Relaxed point defects in Lu3AlC3 (Pnma)

Each is one defect in a periodic cell, named by the atoms that it adds and removes. Nearby atoms may have rearranged, and its site needn't be the most stable one. Unless it was free, the lattice is the bulk crystal's, which may come from another functional.

One Al vacancy (Al11C36Lu36), relaxed in r2SCAN:
83
Lattice="0 -10.2686 0 -10.4201 0 0 0 0 -11.2946" pbc="T T T"
Lu -6.542 -9.412 -11.187
Lu -6.641 -5.97 -11.052
Lu -6.641 -2.586 -11.052
Lu -9.466 -9.412 -10.24
Lu -9.509 -5.974 -10.195
Lu -9.509 -2.583 -10.195
C -0.72 -7.694 -9.917
C -0.754 -4.278 -9.91
C -0.72 -0.863 -9.917
C -4.594 -9.412 -9.756
C -4.606 -5.984 -9.782
C -4.606 -2.572 -9.782
C -7.572 -7.698 -9.68
C -7.572 -0.859 -9.68
C -7.577 -4.278 -9.647
Lu -2.218 -9.412 -9.133
Lu -2.279 -5.995 -9.068
Lu -2.279 -2.561 -9.068
Al -5.497 -7.682 -9.007
Al -5.439 -4.278 -8.963
Al -5.497 -0.874 -9.007
Lu -7.515 -9.412 -7.863
Al -0.216 -7.708 -7.929
Al -0.237 -4.278 -7.925
Al -0.216 -0.848 -7.929
Lu -7.504 -5.99 -7.81
Lu -7.504 -2.566 -7.81
C -2.336 -7.691 -7.255
C -2.336 -0.866 -7.255
C -2.364 -4.278 -7.202
C -9.795 -9.412 -7.138
C -9.827 -5.987 -7.127
C -9.827 -2.57 -7.127
C -5.966 -7.702 -6.987
C -5.957 -4.278 -6.973
C -5.966 -0.855 -6.987
Lu -4.327 -9.412 -6.931
Lu -4.316 -5.996 -6.671
Lu -4.316 -2.56 -6.671
Lu -1.395 -5.988 -5.855
Lu -1.395 -2.568 -5.855
Lu -1.443 -9.412 -5.839
Lu -9.119 -7.724 -5.397
Lu -9.079 -4.278 -5.407
Lu -9.119 -0.832 -5.397
C -3.446 -9.412 -4.692
Lu -6.208 -7.669 -4.627
Lu -6.118 -4.278 -4.632
Lu -6.208 -0.887 -4.627
C -4.672 -9.412 -4.345
C -4.458 -6.018 -4.269
C -4.458 -2.539 -4.269
C -8.111 -9.412 -4.063
C -0.646 -7.674 -4.068
C -8.045 -5.994 -4.089
C -0.631 -4.278 -4.094
C -8.045 -2.563 -4.089
C -0.646 -0.883 -4.068
Lu -2.97 -4.278 -3.368
Al -10.254 -9.412 -3.276
Lu -2.937 -7.583 -3.325
Al -10.229 -5.983 -3.293
Al -10.229 -2.574 -3.293
Lu -2.937 -0.974 -3.325
Al -5.123 -6.004 -2.293
Al -5.123 -2.552 -2.293
Lu -8.13 -7.697 -2.202
Lu -8.129 -4.278 -2.229
Lu -8.13 -0.86 -2.202
C -2.822 -6.024 -1.507
C -5.827 -4.278 -1.512
C -2.822 -2.532 -1.507
C -5.891 -7.585 -1.373
C -5.891 -0.972 -1.373
C -9.649 -9.412 -1.309
C -9.631 -5.978 -1.313
C -9.631 -2.579 -1.313
Lu -0.877 -4.278 -0.973
Lu -0.822 -7.648 -0.942
Lu -0.822 -0.909 -0.942
Lu -3.927 -7.642 -0.185
Lu -3.867 -4.278 -0.197
Lu -3.927 -0.914 -0.185
